Relaxed structures: Ba(110) on Li-ended LiAlO2(101) (γ-LiAlO2 structure)

The metal film is strained to fit the substrate, and the learned potential PET-MAD placed it. DFT then relaxed the substrate's upper half and the film's two nearest planes, with the rest of the film rigid.

The interface (36 Al, 28 Ba, 36 Li and 72 O atoms), relaxed in r2SCAN+rVV10:
172
Lattice="0 5.1427 0 -24.2421 0 0 0 0 35.039" pbc="T T F"
O -21.124 1.299 5.5
O -13.043 1.299 5.5
O -4.962 1.299 5.5
O -23.177 4.312 5.919
O -15.097 4.312 5.919
O -7.016 4.312 5.919
Al -22.603 0.74 6.029
Al -14.522 0.74 6.029
Al -6.441 0.74 6.029
O -18.422 0.897 6.5
O -10.341 0.897 6.5
O -2.26 0.897 6.5
Al -19.985 1.706 6.714
Al -11.905 1.706 6.714
Al -3.824 1.706 6.714
Al -18.389 4.379 6.811
Al -10.308 4.379 6.811
Al -2.227 4.379 6.811
O -19.782 3.436 6.876
O -11.701 3.436 6.876
O -3.62 3.436 6.876
O -23.449 1.692 7.191
O -15.368 1.692 7.191
O -7.287 1.692 7.191
Al -23.519 3.442 7.348
Al -15.438 3.442 7.348
Al -7.358 3.442 7.348
Li -17.208 1.598 7.747
Li -9.127 1.598 7.747
Li -1.046 1.598 7.747
O -17.135 3.696 7.739
O -9.054 3.696 7.739
O -0.974 3.696 7.739
O -20.548 1.087 8.312
O -12.467 1.087 8.312
O -4.386 1.087 8.312
Li -20.759 4.178 8.351
Li -12.678 4.178 8.351
Li -4.598 4.178 8.351
O -22.53 3.68 8.8
O -14.45 3.68 8.8
O -6.369 3.68 8.8
Li -22.316 1.641 8.861
Li -14.236 1.641 8.861
Li -6.155 1.641 8.861
O -17.918 1.491 9.534
O -9.837 1.491 9.534
O -1.756 1.491 9.534
Li -17.882 3.531 9.482
Li -9.802 3.531 9.482
Li -1.721 3.531 9.482
Al -19.553 0.911 9.764
Al -11.473 0.911 9.764
Al -3.392 0.911 9.764
O -19.555 4.293 9.971
O -11.475 4.293 9.971
O -3.394 4.293 9.971
O -23.274 0.866 10.343
O -15.194 0.866 10.343
O -7.113 0.866 10.343
Al -23.08 4.253 10.374
Al -14.999 4.253 10.374
Al -6.919 4.253 10.374
Al -16.689 1.671 10.778
Al -8.608 1.671 10.778
Al -0.527 1.671 10.778
O -16.483 3.424 10.824
O -8.402 3.424 10.824
O -0.321 3.424 10.824
O -20.245 1.718 11.161
O -12.164 1.718 11.161
O -4.083 1.718 11.161
Al -20.239 3.472 11.372
Al -12.158 3.472 11.372
Al -4.077 3.472 11.372
O -21.86 4.073 11.629
O -13.785 4.066 11.632
O -5.703 4.068 11.627
Li -13.801 0.946 11.807
Li -5.714 0.946 11.825
Li -21.889 0.958 11.827
O -17.255 1.062 12.335
O -9.172 1.06 12.326
O -1.105 1.075 12.315
Li -1.264 4.183 12.347
Li -17.419 4.173 12.368
Li -9.333 4.169 12.368
Li -19.075 1.609 12.844
Li -10.965 1.605 12.802
Li -2.895 1.617 12.833
O -11.154 3.642 12.807
O -19.229 3.676 12.816
O -3.077 3.667 12.811
Li -14.609 3.452 13.224
Li -6.495 3.466 13.237
Li -22.656 3.499 13.263
O -14.598 1.495 13.447
O -22.671 1.521 13.476
O -6.509 1.504 13.469
Al -8.133 0.906 13.74
Al -0.058 0.912 13.721
Al -16.227 0.908 13.759
O -0.035 4.291 13.913
O -16.148 4.295 14.042
O -8.064 4.292 13.99
O -11.908 0.859 14.306
O -20.02 0.883 14.413
O -3.855 0.878 14.36
Al -11.7 4.236 14.377
Al -19.776 4.263 14.392
Al -3.626 4.256 14.386
Al -13.391 1.677 14.745
Al -21.531 1.72 14.848
Al -5.339 1.711 14.809
O -13.226 3.442 14.804
O -21.288 3.475 14.794
O -5.149 3.467 14.774
O -8.848 1.702 15.131
O -0.818 1.716 15.088
O -16.927 1.694 15.155
Al -0.758 3.477 15.315
Al -8.834 3.458 15.384
Al -16.881 3.438 15.459
Li -14.543 4.582 15.52
O -18.527 4.071 15.632
O -10.44 4.108 15.564
O -2.371 4.098 15.593
Li -6.408 4.557 15.601
Li -10.467 0.929 15.713
Li -2.457 0.958 15.744
Li -18.572 0.977 15.773
Li -22.424 4.547 15.848
O -14.044 1.087 16.249
O -6.043 1.132 16.301
O -22.315 1.193 16.314
Li -24.185 0.779 16.573
Li -7.935 0.762 16.719
O -7.796 3.916 16.717
O -24.024 3.967 16.681
O -15.787 3.864 16.755
Li -15.946 0.733 16.873
Li -14.209 2.814 16.901
Li -6.413 2.763 17.18
Li -22.774 2.752 17.274
Ba -19.216 3.761 18.276
Ba -12.636 0.502 18.537
Ba -1.597 3.588 18.633
Ba -5.137 0.538 18.822
Ba -9.081 3.495 18.983
Ba -22.309 0.623 19.22
Ba -15.78 3.286 19.507
Ba -18.797 1.445 22.054
Ba -1.523 1.005 22.332
Ba -11.954 2.682 22.294
Ba -5.047 3.247 22.337
Ba -8.418 0.559 22.439
Ba -22.286 3.644 22.5
Ba -15.217 5.057 22.787
Ba -4.912 0.712 25.948
Ba -22.228 1.447 25.948
Ba -15.301 2.182 25.948
Ba -8.375 2.916 25.948
Ba -1.449 3.651 25.948
Ba -18.764 4.386 25.948
Ba -11.838 5.12 25.948
Ba -8.375 0.345 29.49
Ba -1.449 1.08 29.49
Ba -18.764 1.814 29.49
Ba -11.838 2.549 29.49
Ba -4.912 3.284 29.49
Ba -22.228 4.018 29.49
Ba -15.301 4.753 29.49

The substrate's slab alone (36 Al, 36 Li and 72 O atoms), relaxed in r2SCAN+rVV10:
144
Lattice="0 5.1427 0 -24.2421 0 0 0 0 35.039" pbc="T T F"
O -21.124 1.299 5.5
O -13.043 1.299 5.5
O -4.962 1.299 5.5
O -23.177 4.312 5.919
O -15.097 4.312 5.919
O -7.016 4.312 5.919
Al -22.603 0.74 6.029
Al -14.522 0.74 6.029
Al -6.441 0.74 6.029
O -18.422 0.897 6.5
O -10.341 0.897 6.5
O -2.26 0.897 6.5
Al -19.985 1.706 6.714
Al -11.905 1.706 6.714
Al -3.824 1.706 6.714
Al -18.389 4.379 6.811
Al -10.308 4.379 6.811
Al -2.227 4.379 6.811
O -19.782 3.436 6.876
O -11.701 3.436 6.876
O -3.62 3.436 6.876
O -23.449 1.692 7.191
O -15.368 1.692 7.191
O -7.287 1.692 7.191
Al -23.519 3.442 7.348
Al -15.438 3.442 7.348
Al -7.358 3.442 7.348
Li -17.208 1.598 7.747
Li -9.127 1.598 7.747
Li -1.046 1.598 7.747
O -17.135 3.696 7.739
O -9.054 3.696 7.739
O -0.974 3.696 7.739
O -20.548 1.087 8.312
O -12.467 1.087 8.312
O -4.386 1.087 8.312
Li -20.759 4.178 8.351
Li -12.678 4.178 8.351
Li -4.598 4.178 8.351
O -22.53 3.68 8.8
O -14.45 3.68 8.8
O -6.369 3.68 8.8
Li -22.316 1.641 8.861
Li -14.236 1.641 8.861
Li -6.155 1.641 8.861
O -17.918 1.491 9.534
O -9.837 1.491 9.534
O -1.756 1.491 9.534
Li -17.882 3.531 9.482
Li -9.802 3.531 9.482
Li -1.721 3.531 9.482
Al -19.553 0.911 9.764
Al -11.473 0.911 9.764
Al -3.392 0.911 9.764
O -19.555 4.293 9.971
O -11.475 4.293 9.971
O -3.394 4.293 9.971
O -23.274 0.866 10.343
O -15.194 0.866 10.343
O -7.113 0.866 10.343
Al -23.08 4.253 10.374
Al -14.999 4.253 10.374
Al -6.919 4.253 10.374
Al -16.689 1.671 10.778
Al -8.608 1.671 10.778
Al -0.527 1.671 10.778
O -16.483 3.424 10.824
O -8.402 3.424 10.824
O -0.321 3.424 10.824
O -20.245 1.718 11.161
O -12.164 1.718 11.161
O -4.083 1.718 11.161
Al -20.239 3.472 11.372
Al -12.158 3.472 11.372
Al -4.077 3.472 11.372
O -21.861 4.073 11.633
O -13.78 4.073 11.628
O -5.7 4.073 11.631
Li -21.89 0.959 11.819
Li -13.807 0.955 11.812
Li -5.728 0.957 11.815
O -17.25 1.077 12.345
O -9.17 1.081 12.343
O -1.098 1.082 12.337
Li -17.396 4.171 12.371
Li -9.319 4.167 12.368
Li -1.244 4.163 12.362
Li -19.062 1.605 12.799
Li -10.976 1.607 12.797
Li -2.903 1.604 12.798
O -19.207 3.654 12.787
O -11.131 3.655 12.788
O -3.051 3.653 12.789
Li -14.585 3.485 13.239
Li -22.662 3.508 13.275
Li -6.5 3.497 13.261
O -14.606 1.528 13.447
O -22.69 1.524 13.463
O -6.522 1.523 13.46
Al -0.059 0.894 13.75
Al -16.217 0.91 13.77
Al -8.134 0.899 13.762
O -16.147 4.293 14.001
O -8.094 4.28 13.972
O -0.032 4.276 13.955
O -20.016 0.862 14.34
O -11.926 0.865 14.336
O -3.843 0.859 14.351
Al -19.748 4.239 14.353
Al -11.665 4.24 14.36
Al -3.575 4.234 14.364
Al -21.512 1.7 14.788
Al -13.42 1.707 14.77
Al -5.34 1.7 14.784
O -21.248 3.446 14.779
O -5.082 3.445 14.775
O -13.175 3.452 14.761
O -16.937 1.684 15.199
O -8.846 1.675 15.198
O -0.757 1.669 15.194
Al -16.873 3.463 15.432
Al -8.781 3.457 15.418
Al -0.689 3.452 15.41
Li -18.581 0.895 15.619
Li -10.501 0.906 15.622
Li -2.412 0.904 15.627
O -18.49 4.124 15.557
O -10.404 4.109 15.559
O -2.313 4.102 15.564
Li -14.363 4.537 15.665
Li -6.167 4.515 15.816
Li -22.227 4.495 15.943
O -14.14 1.157 16.244
O -22.192 1.154 16.29
O -6.047 1.158 16.272
Li -23.976 0.6 16.534
Li -15.906 0.639 16.648
Li -7.832 0.626 16.591
O -23.834 3.876 16.698
O -15.786 3.894 16.717
O -7.692 3.884 16.709
Li -6.5 2.626 17.227
Li -14.515 2.676 17.173
Li -22.726 2.579 17.262

The strained film alone (28 Ba atoms), relaxed in r2SCAN+rVV10:
28
Lattice="0 5.1427 0 -24.2421 0 0 0 0 35.039" pbc="T T F"
Ba -18.993 4.359 18.875
Ba -11.966 0.032 18.998
Ba -5.05 0.788 18.993
Ba -22.436 1.467 19.041
Ba -15.493 2.195 19.011
Ba -8.474 2.924 18.991
Ba -1.614 3.688 19.018
Ba -8.476 0.379 22.407
Ba -1.554 1.102 22.422
Ba -18.873 1.818 22.353
Ba -11.935 2.603 22.403
Ba -5.015 3.319 22.409
Ba -22.333 4.032 22.442
Ba -15.405 4.77 22.423
Ba -4.912 0.712 25.948
Ba -22.228 1.447 25.948
Ba -15.301 2.182 25.948
Ba -8.375 2.916 25.948
Ba -1.449 3.651 25.948
Ba -18.764 4.386 25.948
Ba -11.838 5.12 25.948
Ba -8.375 0.345 29.49
Ba -1.449 1.08 29.49
Ba -18.764 1.814 29.49
Ba -11.838 2.549 29.49
Ba -4.912 3.284 29.49
Ba -22.228 4.018 29.49
Ba -15.301 4.753 29.49

The substrate's slab alone (36 Al, 36 Li and 72 O atoms), relaxed in r2SCAN+rVV10:
144
Lattice="0 5.1427 0 -24.2421 0 0 0 0 35.039" pbc="T T F"
O -21.124 1.299 5.5
O -13.043 1.299 5.5
O -4.962 1.299 5.5
O -23.177 4.312 5.919
O -15.097 4.312 5.919
O -7.016 4.312 5.919
Al -22.603 0.74 6.029
Al -14.522 0.74 6.029
Al -6.441 0.74 6.029
O -18.422 0.897 6.5
O -10.341 0.897 6.5
O -2.26 0.897 6.5
Al -19.985 1.706 6.714
Al -11.905 1.706 6.714
Al -3.824 1.706 6.714
Al -18.389 4.379 6.811
Al -10.308 4.379 6.811
Al -2.227 4.379 6.811
O -19.782 3.436 6.876
O -11.701 3.436 6.876
O -3.62 3.436 6.876
O -23.449 1.692 7.191
O -15.368 1.692 7.191
O -7.287 1.692 7.191
Al -23.519 3.442 7.348
Al -15.438 3.442 7.348
Al -7.358 3.442 7.348
Li -17.208 1.598 7.747
Li -9.127 1.598 7.747
Li -1.046 1.598 7.747
O -17.135 3.696 7.739
O -9.054 3.696 7.739
O -0.974 3.696 7.739
O -20.548 1.087 8.312
O -12.467 1.087 8.312
O -4.386 1.087 8.312
Li -20.759 4.178 8.351
Li -12.678 4.178 8.351
Li -4.598 4.178 8.351
O -22.53 3.68 8.8
O -14.45 3.68 8.8
O -6.369 3.68 8.8
Li -22.316 1.641 8.861
Li -14.236 1.641 8.861
Li -6.155 1.641 8.861
O -17.918 1.491 9.534
O -9.837 1.491 9.534
O -1.756 1.491 9.534
Li -17.882 3.531 9.482
Li -9.802 3.531 9.482
Li -1.721 3.531 9.482
Al -19.553 0.911 9.764
Al -11.473 0.911 9.764
Al -3.392 0.911 9.764
O -19.555 4.293 9.971
O -11.475 4.293 9.971
O -3.394 4.293 9.971
O -23.274 0.866 10.343
O -15.194 0.866 10.343
O -7.113 0.866 10.343
Al -23.08 4.253 10.374
Al -14.999 4.253 10.374
Al -6.919 4.253 10.374
Al -16.689 1.671 10.778
Al -8.608 1.671 10.778
Al -0.527 1.671 10.778
O -16.483 3.424 10.824
O -8.402 3.424 10.824
O -0.321 3.424 10.824
O -20.245 1.718 11.161
O -12.164 1.718 11.161
O -4.083 1.718 11.161
Al -20.239 3.472 11.372
Al -12.158 3.472 11.372
Al -4.077 3.472 11.372
O -21.862 4.072 11.633
O -13.781 4.072 11.633
O -5.7 4.072 11.633
Li -21.888 0.958 11.819
Li -13.807 0.958 11.819
Li -5.726 0.958 11.819
O -17.254 1.082 12.339
O -9.173 1.082 12.339
O -1.092 1.082 12.339
Li -17.401 4.162 12.364
Li -9.32 4.162 12.364
Li -1.24 4.162 12.364
Li -19.063 1.602 12.8
Li -10.982 1.602 12.8
Li -2.901 1.602 12.8
O -19.21 3.652 12.789
O -11.13 3.652 12.789
O -3.049 3.652 12.789
Li -22.646 3.508 13.284
Li -14.566 3.508 13.284
Li -6.485 3.508 13.284
O -22.676 1.521 13.47
O -14.596 1.521 13.47
O -6.515 1.521 13.47
Al -16.21 0.892 13.748
Al -8.129 0.892 13.748
Al -0.048 0.892 13.748
O -16.184 4.275 13.954
O -8.104 4.275 13.954
O -0.023 4.275 13.954
O -20.002 0.854 14.357
O -11.921 0.854 14.357
O -3.84 0.854 14.357
Al -19.731 4.229 14.365
Al -11.65 4.229 14.365
Al -3.57 4.229 14.365
Al -21.499 1.693 14.798
Al -13.418 1.693 14.798
Al -5.338 1.693 14.798
O -21.234 3.44 14.792
O -13.153 3.44 14.792
O -5.072 3.44 14.792
O -16.911 1.667 15.191
O -8.83 1.667 15.191
O -0.749 1.667 15.191
Al -16.843 3.45 15.407
Al -8.762 3.45 15.407
Al -0.681 3.45 15.407
Li -18.564 0.901 15.625
Li -10.483 0.901 15.625
Li -2.402 0.901 15.625
O -18.466 4.1 15.564
O -10.386 4.1 15.564
O -2.305 4.1 15.564
Li -22.21 4.488 15.961
Li -14.129 4.488 15.961
Li -6.049 4.488 15.961
O -22.186 1.15 16.298
O -14.105 1.15 16.298
O -6.025 1.15 16.298
Li -23.972 0.595 16.524
Li -15.892 0.595 16.524
Li -7.811 0.595 16.524
O -23.83 3.874 16.697
O -15.749 3.874 16.697
O -7.669 3.874 16.697
Li -22.731 2.571 17.264
Li -14.651 2.571 17.264
Li -6.57 2.571 17.264

The strained film alone (28 Ba atoms), relaxed in r2SCAN+rVV10:
28
Lattice="0 5.1427 0 -24.2421 0 0 0 0 35.039" pbc="T T F"
Ba -11.729 0.132 19.644
Ba -4.804 0.867 19.644
Ba -22.121 1.602 19.644
Ba -15.195 2.337 19.644
Ba -8.268 3.072 19.644
Ba -1.341 3.806 19.644
Ba -18.656 4.54 19.644
Ba -8.277 0.507 23.06
Ba -1.351 1.242 23.06
Ba -18.666 1.976 23.06
Ba -11.74 2.711 23.06
Ba -4.814 3.446 23.06
Ba -22.13 4.181 23.06
Ba -15.204 4.915 23.06
Ba -11.738 0.142 26.583
Ba -4.811 0.876 26.583
Ba -22.127 1.611 26.583
Ba -15.201 2.346 26.583
Ba -8.274 3.08 26.583
Ba -1.348 3.815 26.583
Ba -18.664 4.55 26.583
Ba -8.274 0.509 30.125
Ba -1.348 1.244 30.125
Ba -18.664 1.978 30.125
Ba -11.738 2.713 30.125
Ba -4.811 3.448 30.125
Ba -22.127 4.182 30.125
Ba -15.201 4.917 30.125
